Relaxed structures from a DFT study of As on Ga's site in InGaAs2 (P-4m2)

They can include metastable forms and reference structures, such as a clean host or a free molecule. Learned potentials proposed many of the starting structures, and made any amorphous part.

A periodic cell (As129Ga63In64, charge +2), relaxed in r2SCAN:
256
Lattice="-16.6121 0 11.8449 16.6121 0 11.8449 0 16.6121 -11.8449" pbc="T T T"
As -0.016 14.519 -10.254
As -2.094 16.596 -7.513
As 2.076 16.608 -7.504
In -0.009 12.456 -5.927
In -4.178 16.609 -5.905
In 8.331 16.609 -5.905
As -0.003 6.233 -4.332
As -4.154 10.382 -4.323
As 0 10.385 -4.327
As 4.153 10.385 -4.327
As -8.312 14.539 -4.318
As -4.159 14.531 -4.319
As 0.009 14.534 -4.331
As 4.143 14.534 -4.331
As 8.311 14.531 -4.319
Ga -2.069 6.235 -2.96
Ga -6.23 10.383 -2.961
Ga -2.079 10.39 -2.966
Ga 2.076 10.394 -2.969
Ga 6.231 10.39 -2.966
Ga -6.237 14.534 -2.955
Ga -2.082 14.543 -2.962
Ga 2.076 14.543 -2.954
Ga 6.234 14.543 -2.962
Ga 10.389 14.534 -2.955
As -2.082 8.311 -1.603
As 2.076 8.315 -1.607
As -6.229 12.458 -1.599
As -2.073 12.464 -1.604
As 2.076 12.464 -1.601
As 6.226 12.464 -1.604
As -2.08 16.61 -1.59
As 2.076 16.61 -1.586
As 6.233 16.61 -1.59
In -4.157 4.161 0.005
In 0.024 4.211 -0.035
In 4.128 4.211 -0.035
In -4.156 8.314 -0.002
In -0.003 8.331 -0.017
In 4.156 8.331 -0.017
In 8.309 8.314 -0.002
In -8.303 12.451 -0.002
In -4.152 12.463 -0.004
In 0 12.465 -0.002
In 4.153 12.465 -0.002
In 8.304 12.463 -0.004
In -12.484 16.554 -0.035
In -8.303 16.604 0.005
In -4.159 16.61 0.007
In 8.312 16.61 0.007
In 12.455 16.604 0.006
As -4.135 2.077 1.596
As -0.005 2.077 1.582
As 4.157 2.077 1.582
As -8.306 6.232 1.6
As -4.16 6.236 1.599
As -0.016 6.246 1.591
As 4.169 6.246 1.591
As 8.312 6.236 1.599
As -12.457 10.379 1.598
As -8.305 10.379 1.596
As -4.155 10.387 1.596
As -0.002 10.386 1.598
As 4.155 10.387 1.598
As 8.307 10.387 1.596
As 12.457 10.379 1.596
As -12.443 14.519 1.591
As -8.3 14.529 1.598
As -4.153 14.534 1.6
As -0.001 14.534 1.602
As 4.154 14.534 1.602
As 8.306 14.534 1.6
As 12.452 14.529 1.599
Ga 2.076 6.268 2.891
Ga -14.536 14.497 2.891
Ga -6.226 2.077 2.972
Ga -2.115 2.077 3.032
As 2.076 2.076 2.962
Ga 6.267 2.077 3.032
Ga -10.382 6.231 2.961
Ga -6.236 6.235 2.966
Ga -2.095 6.248 2.961
Ga 6.248 6.248 2.962
Ga 10.388 6.235 2.966
Ga -10.377 10.377 2.957
Ga -6.23 10.383 2.961
Ga -2.082 10.389 2.957
Ga 2.076 10.379 2.951
Ga 6.235 10.389 2.957
Ga 10.382 10.383 2.961
Ga -10.364 14.517 2.961
Ga -6.224 14.53 2.966
Ga -2.078 14.534 2.961
Ga 2.076 14.53 2.959
Ga 6.23 14.534 2.961
Ga 10.376 14.53 2.966
Ga 14.517 14.517 2.961
As -6.234 4.155 4.325
As -2.094 4.169 4.332
As 2.076 4.157 4.341
As 6.246 4.169 4.332
As -10.381 8.306 4.323
As -6.234 8.308 4.327
As -2.083 8.313 4.324
As 2.076 8.288 4.327
As 6.236 8.313 4.324
As 10.386 8.308 4.327
As 2.076 12.449 4.322
As -14.536 12.477 4.327
As -10.376 12.453 4.324
As -6.226 12.458 4.327
As -2.079 12.459 4.323
As 6.231 12.459 4.323
As 10.378 12.458 4.327
As 14.529 12.453 4.324
As -10.366 16.596 4.332
As -6.226 16.61 4.325
As 2.076 16.608 4.319
As 10.378 16.61 4.325
In -8.313 0 5.925
In -8.313 4.153 5.925
In -4.178 4.156 5.94
In 8.331 4.156 5.94
In 12.465 4.153 5.925
In -12.458 8.312 5.916
In -8.31 8.304 5.927
In -4.161 8.309 5.925
In -0.009 8.309 5.917
In 4.161 8.309 5.917
In 8.314 8.309 5.925
In 12.463 8.304 5.927
In 16.61 8.312 5.916
In -12.451 12.456 5.917
In -8.298 12.456 5.925
In -4.15 12.461 5.927
In -0.002 12.453 5.916
In 4.155 12.453 5.916
In 8.302 12.461 5.927
In 12.451 12.456 5.925
In 0 16.608 5.913
In 4.152 16.608 5.913
In -0.058 0.024 5.958
In 4.211 0.025 5.958
In -0.058 4.129 5.958
In 4.211 4.129 5.958
As -12.457 2.077 7.509
As -8.312 2.077 7.524
As -4.162 2.077 7.53
As 8.315 2.077 7.53
As 12.464 2.077 7.524
As -12.457 6.233 7.513
As -8.312 6.226 7.527
As -4.159 6.234 7.526
As 0.009 6.231 7.514
As 4.143 6.231 7.514
As 8.311 6.234 7.526
As 12.464 6.226 7.527
As -8.305 10.382 7.522
As -4.154 10.383 7.522
As 0 10.38 7.518
As 4.153 10.38 7.518
As 8.307 10.383 7.522
As -4.148 14.539 7.527
As -0.003 14.532 7.513
As 4.155 14.532 7.513
As -0.006 2.077 7.56
As 4.159 2.077 7.56
Ga -10.39 2.077 8.877
Ga -6.242 2.077 8.892
Ga -2.102 2.077 8.91
Ga 2.076 2.077 8.919
Ga 6.254 2.077 8.91
Ga 10.394 2.077 8.892
Ga -10.39 6.235 8.885
Ga -6.237 6.231 8.889
Ga -2.082 6.222 8.883
Ga 2.076 6.222 8.891
Ga 6.234 6.222 8.883
Ga 10.389 6.231 8.889
Ga -14.536 6.255 8.858
Ga -6.23 10.383 8.884
Ga -2.079 10.375 8.878
Ga 2.076 10.371 8.876
Ga 6.231 10.375 8.878
Ga -2.069 14.531 8.885
Ga 2.076 14.511 8.858
Ga 6.222 14.531 8.885
As -6.233 0 10.25
As 10.385 0 10.25
As -14.536 4.159 10.208
As -6.233 4.153 10.25
As 10.385 4.153 10.25
As -10.378 8.311 10.242
As -6.229 8.307 10.246
As -2.073 8.301 10.241
As 2.076 8.301 10.244
As 6.226 8.301 10.241
As 10.381 8.307 10.246
As -6.231 12.458 10.246
As -2.082 12.454 10.242
As 2.076 12.45 10.238
As 6.234 12.454 10.242
As 2.076 16.606 10.208
As -10.381 0.009 10.253
As -10.381 4.144 10.253
As 14.534 4.144 10.254
As -2.08 4.155 10.255
As 2.076 4.155 10.259
As 6.233 4.155 10.255
In -4.152 8.302 11.841
In 0 8.3 11.843
In 4.153 8.3 11.843
In 8.304 8.302 11.841
In -0.003 12.434 11.828
In 4.156 12.434 11.828
In -4.156 12.451 11.843
In 0.024 16.554 11.81
In -0.004 0 11.855
In 4.157 0 11.855
In -8.303 4.161 11.85
In -4.159 4.155 11.852
In -0.005 4.153 11.855
In 4.157 4.153 11.855
In 8.312 4.155 11.852
As -8.325 2.077 13.441
As -4.163 2.077 13.446
As -0.004 2.077 13.449
As 4.156 2.077 13.449
As 8.316 2.077 13.446
As -4.153 6.232 13.445
As -0.001 6.231 13.447
As 4.154 6.231 13.447
As -0.002 10.379 13.443
Ga -6.234 2.077 14.817
Ga -2.083 2.077 14.809
Ga 2.076 2.077 14.806
Ga 6.235 2.077 14.809
Ga -2.078 6.231 14.806
Ga 2.076 6.235 14.804
Ga -2.082 10.377 14.802
Ga 2.076 10.387 14.796
As -2.079 -0.001 16.166
As 6.231 -0.001 16.166
As -6.226 4.155 16.17
As -2.079 4.154 16.166
As 2.076 4.157 16.164
As 6.231 4.154 16.166
As -2.079 8.306 16.168
As 2.076 8.316 16.167
In -4.147 0 17.77
In 0 4.157 17.757
In 4.152 4.157 17.757
As -0.003 2.077 19.353
Ga -2.069 2.077 20.722
Ga 2.076 2.077 20.694
As -2.078 0.009 22.098

A periodic cell (As129Ga63In64, charge +1, net moment 1 μB), relaxed in r2SCAN:
256
Lattice="-16.6121 0 11.8449 16.6121 0 11.8449 0 16.6121 -11.8449" pbc="T T T"
As -0.009 14.523 -10.248
As 2.076 16.537 -7.479
As -2.09 16.604 -7.519
In -0.006 12.455 -5.923
In -4.169 16.61 -5.913
As -0.002 6.23 -4.326
As -4.154 10.382 -4.324
As -0.001 10.382 -4.324
As 4.153 10.382 -4.324
As -8.307 14.535 -4.323
As -4.156 14.533 -4.322
As 0 14.528 -4.321
As 4.152 14.528 -4.321
As 8.308 14.532 -4.322
Ga -2.077 6.235 -2.964
Ga 2.076 6.242 -2.972
Ga -6.23 10.383 -2.961
Ga -2.079 10.385 -2.963
Ga 2.076 10.388 -2.965
Ga 6.231 10.385 -2.963
Ga -6.233 14.534 -2.959
Ga -2.082 14.535 -2.958
Ga 2.076 14.538 -2.957
Ga 6.234 14.535 -2.958
Ga 10.385 14.534 -2.959
As -2.08 8.309 -1.601
As 2.076 8.311 -1.601
As -6.229 12.458 -1.598
As -2.078 12.459 -1.599
As 2.076 12.461 -1.599
As 6.23 12.459 -1.599
In -4.158 4.159 0.001
In 0.004 4.194 -0.026
In 4.148 4.194 -0.026
In -8.306 8.305 0
In -4.156 8.311 -0.001
In -0.003 8.322 -0.009
In 4.155 8.322 -0.009
In 8.307 8.311 -0.001
In -8.305 12.455 -0.001
In -4.154 12.46 0
In -0.002 12.463 -0.001
In 4.154 12.463 -0.001
In 8.306 12.46 0
In 12.457 12.455 -0.001
In -12.464 16.571 -0.025
In -8.302 16.607 0.001
In 12.454 16.607 0.001
As -4.168 2.077 1.594
As -0.075 2.077 1.556
As 4.227 2.077 1.557
As -8.307 6.23 1.599
As -4.158 6.233 1.598
As -0.009 6.242 1.597
As 4.161 6.242 1.597
As 8.31 6.233 1.598
As -12.459 10.378 1.599
As -8.306 10.381 1.599
As -4.154 10.384 1.599
As -0.001 10.387 1.599
As 4.153 10.387 1.599
As 8.306 10.384 1.599
As 12.458 10.381 1.599
As -12.451 14.523 1.597
As -8.302 14.532 1.598
As -4.153 14.535 1.599
As -0.001 14.536 1.6
As 4.153 14.536 1.6
As 8.305 14.535 1.599
As 12.454 14.532 1.598
Ga 2.076 6.282 2.926
Ga -14.536 14.483 2.926
Ga -2.129 2.077 2.997
As 2.076 2.076 2.961
Ga 6.281 2.076 2.997
Ga -10.383 6.229 2.961
Ga -6.234 6.232 2.964
Ga -2.089 6.241 2.961
Ga 6.24 6.241 2.962
Ga 10.386 6.232 2.964
Ga -10.381 10.378 2.959
Ga -6.23 10.383 2.961
Ga -2.079 10.387 2.959
Ga 2.076 10.396 2.957
Ga 6.231 10.387 2.959
Ga 10.382 10.383 2.961
Ga -10.372 14.524 2.962
Ga -6.226 14.533 2.964
Ga -2.077 14.536 2.961
Ga 2.076 14.539 2.96
Ga 6.229 14.536 2.961
Ga 10.378 14.534 2.963
Ga 14.524 14.524 2.961
As -6.235 4.154 4.324
As -2.09 4.162 4.326
As 6.242 4.162 4.326
As -10.382 8.305 4.324
As -6.231 8.307 4.324
As -2.081 8.311 4.325
As 2.076 8.32 4.329
As 6.232 8.311 4.325
As 10.383 8.307 4.324
As -14.536 12.445 4.329
As -10.38 12.454 4.325
As -6.229 12.458 4.324
As -2.078 12.46 4.324
As 2.076 12.464 4.324
As 6.23 12.46 4.324
As 10.381 12.458 4.324
As 14.532 12.455 4.325
As -10.37 16.603 4.326
As 2.076 4.228 4.366
In -0.041 0.004 5.948
In 4.193 0.004 5.948
In -0.041 4.149 5.948
In 4.193 4.149 5.948
In -8.311 4.154 5.924
In -4.169 4.156 5.932
In 8.321 4.156 5.931
In 12.463 4.154 5.924
In -12.459 8.307 5.92
In -8.307 8.307 5.923
In -4.158 8.308 5.924
In -0.006 8.311 5.922
In 4.158 8.311 5.922
In 8.31 8.308 5.924
In 12.459 8.307 5.922
In 16.611 8.307 5.92
In -12.454 12.454 5.922
In -8.302 12.457 5.924
In -4.153 12.458 5.923
In -0.001 12.458 5.92
In 4.154 12.458 5.92
In 8.305 12.459 5.922
In 12.454 12.457 5.924
In -8.291 16.61 5.931
In 0 16.61 5.919
In 4.152 16.61 5.919
As -12.458 2.076 7.516
As -8.309 2.077 7.522
As -4.158 2.077 7.524
As -0.003 2.076 7.537
As 4.154 2.076 7.537
As 8.31 2.077 7.524
As 12.461 2.076 7.521
As -12.458 6.23 7.519
As -8.307 6.23 7.522
As -4.156 6.233 7.524
As 0 6.237 7.524
As 4.152 6.237 7.524
As 8.308 6.233 7.523
As 12.459 6.23 7.521
As -8.306 10.382 7.521
As -4.154 10.383 7.522
As -0.001 10.383 7.521
As 4.153 10.384 7.521
As 8.306 10.383 7.521
As -4.153 14.535 7.521
As -0.002 14.534 7.519
As 4.154 14.535 7.519
Ga -10.385 2.076 8.88
Ga -6.236 2.077 8.888
Ga -2.09 2.076 8.895
Ga 2.076 2.076 8.901
Ga 6.242 2.077 8.895
Ga 10.388 2.077 8.887
Ga -10.383 6.235 8.881
Ga -6.233 6.232 8.886
Ga -2.082 6.23 8.887
Ga 2.076 6.227 8.888
Ga 6.234 6.23 8.887
Ga 10.385 6.232 8.885
Ga -6.23 10.383 8.884
Ga -2.079 10.38 8.882
Ga 2.076 10.377 8.88
Ga 6.231 10.38 8.882
Ga -2.077 14.53 8.881
Ga 2.076 14.523 8.873
Ga 6.229 14.53 8.881
As -10.376 0 10.244
As -6.229 -0.001 10.247
As -2.078 -0.001 10.249
As 6.23 -0.001 10.249
As 10.381 -0.001 10.246
As -14.536 4.155 10.23
As -10.376 4.153 10.244
As -6.229 4.154 10.247
As -2.078 4.154 10.249
As 6.23 4.154 10.249
As 10.381 4.154 10.246
As 14.528 4.153 10.243
As -10.38 8.309 10.244
As -6.229 8.307 10.247
As -2.078 8.306 10.247
As 2.076 8.304 10.246
As 6.23 8.306 10.246
As 10.381 8.307 10.246
As -6.231 12.458 10.247
As -2.08 12.457 10.245
As 2.076 12.454 10.244
As 6.232 12.457 10.244
As 2.076 16.61 10.23
As 2.076 -0.001 10.251
As 2.076 4.154 10.251
In -4.155 -0.001 11.848
In -0.003 0 11.849
In 4.155 0 11.849
In 8.307 -0.001 11.848
In -8.302 4.159 11.846
In -4.155 4.154 11.848
In -0.003 4.153 11.849
In 4.155 4.153 11.849
In 8.307 4.154 11.848
In -4.154 8.305 11.845
In -0.002 8.302 11.844
In 4.154 8.302 11.844
In -0.003 12.443 11.836
In 4.155 12.443 11.836
In 0.004 16.571 11.819
As -8.293 2.077 13.439
As -4.148 2.076 13.444
As 0.001 2.076 13.445
As 4.151 2.076 13.445
As 8.3 2.077 13.443
As -4.153 6.23 13.444
As -0.001 6.229 13.445
As 4.153 6.229 13.445
As -0.001 10.378 13.444
Ga -6.217 2.076 14.811
Ga -2.074 2.076 14.807
Ga 2.076 2.076 14.806
Ga 6.226 2.077 14.807
Ga 10.369 2.077 14.811
Ga -2.077 6.229 14.806
Ga 2.076 6.226 14.805
Ga -2.079 10.378 14.804
Ga 2.076 10.369 14.802
As -6.225 -0.001 16.169
As -2.076 0 16.168
As 2.076 0.001 16.168
As 6.229 0 16.168
As 10.377 -0.001 16.169
As -6.225 4.154 16.169
As -2.077 4.153 16.168
As 2.076 4.151 16.168
As 6.229 4.153 16.168
As -2.078 8.305 16.168
As 2.076 8.301 16.169
In -4.149 -0.001 17.769
In 8.301 -0.001 17.769
In 0 4.155 17.764
In 4.152 4.155 17.764
As -0.002 2.076 19.361
Ga -2.075 2.076 20.725
Ga 2.076 2.076 20.712
As -2.084 0 22.089

A periodic cell (As129Ga63In64), relaxed in r2SCAN:
256
Lattice="-16.6121 0 11.8449 16.6121 0 11.8449 0 16.6121 -11.8449" pbc="T T T"
As -0.003 14.527 -10.243
As 2.076 16.484 -7.469
As -2.086 16.609 -7.524
In 0 8.302 -5.92
In -4.155 12.458 -5.922
In -0.003 12.454 -5.92
In 4.155 12.454 -5.92
In -4.161 16.61 -5.922
In -0.023 16.598 -5.909
In 4.175 16.598 -5.909
As -0.001 6.228 -4.319
As -4.154 10.382 -4.324
As -0.002 10.378 -4.321
As 4.154 10.378 -4.321
As -8.302 14.531 -4.328
As -4.154 14.534 -4.324
As -0.008 14.524 -4.313
As 4.16 14.524 -4.313
As 8.306 14.534 -4.324
Ga 2.076 6.231 -2.957
Ga -6.23 10.383 -2.961
Ga -2.079 10.381 -2.96
Ga 2.076 10.382 -2.961
Ga 6.231 10.381 -2.96
Ga -6.229 14.533 -2.962
Ga -2.082 14.528 -2.954
Ga 2.076 14.533 -2.961
Ga 6.234 14.528 -2.954
Ga 10.381 14.533 -2.962
As -2.079 8.306 -1.598
As 2.076 8.307 -1.595
As -6.23 12.458 -1.598
As -2.082 12.455 -1.594
As 2.076 12.458 -1.597
As 6.234 12.455 -1.594
As -10.372 16.604 -1.609
In -0.015 4.175 -0.013
In -8.304 8.308 0.005
In -4.155 8.307 0
In -0.003 8.313 0
In 4.155 8.313 0
In 8.307 8.307 0
In -8.306 12.458 0
In -4.156 12.457 0.005
In -0.003 12.462 -0.001
In 4.154 12.462 -0.001
In 8.308 12.457 0.005
In 12.457 12.458 0
In -12.445 16.59 -0.013
In -8.301 16.61 -0.002
In 12.453 16.61 -0.002
As -0.129 2.076 1.547
As -4.201 2.076 1.593
As -8.309 6.229 1.599
As -4.157 6.23 1.598
As -0.003 6.239 1.602
As 4.155 6.239 1.602
As 8.309 6.23 1.598
As -12.46 10.376 1.599
As -8.306 10.384 1.602
As -4.154 10.381 1.602
As 0 10.389 1.599
As 4.152 10.389 1.599
As 8.306 10.381 1.602
As 12.458 10.384 1.602
As -12.457 14.527 1.602
As -8.303 14.535 1.598
As -4.151 14.537 1.599
As 0 14.539 1.598
As 4.152 14.539 1.598
As 8.303 14.537 1.599
As 12.455 14.535 1.598
Ga -2.147 2.076 2.966
As 2.076 2.076 2.962
Ga -6.234 6.228 2.961
Ga -2.083 6.235 2.961
Ga 6.235 6.235 2.961
Ga 2.076 6.299 2.957
Ga -10.384 10.379 2.962
Ga -6.23 10.383 2.961
Ga -2.076 10.386 2.962
Ga 2.076 10.415 2.962
Ga 6.228 10.386 2.962
Ga 10.382 10.383 2.961
Ga -14.536 14.466 2.957
Ga -10.377 14.53 2.961
Ga -6.227 14.537 2.961
Ga -2.075 14.538 2.961
Ga 2.076 14.55 2.961
Ga 6.227 14.538 2.961
Ga 10.378 14.537 2.961
Ga 14.529 14.53 2.961
As -6.237 4.153 4.324
As -2.086 4.156 4.321
As 6.238 4.156 4.321
As -10.384 8.304 4.324
As -6.229 8.306 4.321
As -2.078 8.309 4.325
As 6.23 8.309 4.325
As 10.38 8.306 4.321
As 2.076 8.353 4.33
As -14.536 12.412 4.33
As -10.383 12.456 4.325
As -6.232 12.459 4.321
As -2.076 12.461 4.324
As 2.076 12.481 4.326
As 6.228 12.461 4.324
As 10.384 12.459 4.321
As 14.534 12.456 4.325
As -10.374 16.609 4.321
As 2.076 4.281 4.376
In -12.46 4.153 5.926
In -8.31 4.155 5.924
In -4.161 4.155 5.923
In -0.023 4.168 5.936
In 4.174 4.167 5.936
In 8.313 4.155 5.923
In 12.462 4.155 5.924
In -12.46 8.302 5.924
In -8.304 8.309 5.918
In -4.155 8.307 5.923
In -0.003 8.311 5.925
In 4.155 8.311 5.925
In 8.307 8.307 5.923
In 12.456 8.309 5.918
In -8.305 12.458 5.923
In -4.156 12.457 5.918
In 0 12.463 5.924
In 4.152 12.463 5.924
In 8.308 12.457 5.918
In -8.299 16.61 5.923
In -4.15 16.61 5.924
In 8.302 16.61 5.924
As -12.459 2.076 7.525
As -8.306 2.076 7.52
As -4.155 2.076 7.518
As 0.001 2.076 7.515
As 4.15 2.076 7.515
As 8.307 2.076 7.518
As 12.458 2.076 7.52
As -12.46 6.228 7.526
As -8.302 6.235 7.517
As -4.154 6.231 7.521
As -0.008 6.241 7.532
As 4.16 6.241 7.532
As 8.306 6.231 7.521
As 12.454 6.234 7.517
As -8.306 10.382 7.521
As -4.154 10.383 7.521
As -0.002 10.387 7.524
As 4.154 10.387 7.524
As 8.306 10.383 7.521
As -4.158 14.531 7.517
As -0.001 14.537 7.526
As 4.152 14.537 7.526
Ga -14.536 2.076 8.886
Ga -10.381 2.076 8.884
Ga -6.23 2.076 8.883
Ga -2.078 2.076 8.879
Ga 2.076 2.076 8.882
Ga 6.23 2.076 8.879
Ga 10.382 2.076 8.883
Ga 14.532 2.076 8.884
Ga -10.376 6.235 8.877
Ga -6.229 6.232 8.883
Ga -2.082 6.237 8.89
Ga 2.076 6.232 8.884
Ga 6.234 6.237 8.89
Ga 10.381 6.232 8.883
Ga 14.528 6.235 8.877
Ga -6.23 10.383 8.884
Ga -2.079 10.384 8.885
Ga 2.076 10.383 8.884
Ga 6.231 10.384 8.885
Ga -2.085 14.53 8.877
Ga 2.076 14.535 8.888
Ga 6.237 14.53 8.877
As -6.226 -0.002 10.244
As -2.076 0 10.242
As 2.076 0 10.243
As 6.228 0 10.242
As 10.378 -0.002 10.244
As -10.372 4.161 10.236
As -6.226 4.155 10.244
As -2.076 4.153 10.242
As 2.076 4.153 10.243
As 6.228 4.153 10.242
As 10.378 4.155 10.244
As 14.524 4.161 10.236
As -10.381 8.306 10.247
As -6.23 8.307 10.247
As 2.076 8.307 10.248
As 10.381 8.307 10.247
As -6.231 12.458 10.247
As -2.079 12.459 10.247
As 2.076 12.458 10.25
As 6.231 12.459 10.247
As -2.089 16.604 10.236
As -14.536 4.151 10.253
As -2.082 8.31 10.251
As 6.234 8.31 10.251
In -4.15 0 11.843
In -0.001 0.001 11.842
In 4.153 0.001 11.842
In 8.301 0 11.843
In -12.445 4.175 11.832
In -8.302 4.155 11.843
In -4.15 4.153 11.843
In -0.001 4.152 11.842
In 4.153 4.152 11.842
In 8.301 4.153 11.843
In 12.453 4.155 11.843
In -4.156 8.308 11.849
In -0.003 8.303 11.844
In 4.154 8.303 11.844
In -0.003 12.452 11.845
In 4.155 12.452 11.845
In -0.015 16.59 11.832
As -12.332 2.076 13.392
As -8.259 2.076 13.437
As -4.131 2.076 13.442
As 0.007 2.076 13.44
As 4.145 2.076 13.44
As 8.283 2.076 13.442
As -4.151 6.229 13.443
As 0 6.226 13.442
As 4.152 6.226 13.442
As 0 10.376 13.444
Ga -10.313 2.076 14.811
Ga -6.198 2.076 14.805
Ga -2.063 2.076 14.806
Ga 2.076 2.076 14.806
Ga 6.215 2.076 14.806
Ga 10.349 2.076 14.805
Ga -6.227 6.228 14.806
Ga -2.075 6.227 14.806
Ga 2.076 6.215 14.806
Ga 6.227 6.227 14.806
Ga 2.076 10.35 14.807
Ga -2.076 10.379 14.807
As -6.224 0 16.169
As -2.074 0.001 16.17
As 2.076 0.007 16.172
As 6.225 0.001 16.17
As 10.376 0 16.169
As 2.076 4.145 16.172
As -6.224 4.153 16.169
As -2.074 4.152 16.17
As 6.225 4.152 16.17
As -2.076 8.304 16.169
As 2.076 8.284 16.171
In 0 0 17.771
In 4.152 0 17.771
In 0 4.153 17.771
As -0.001 2.076 19.37
As 2.076 0.002 22.098
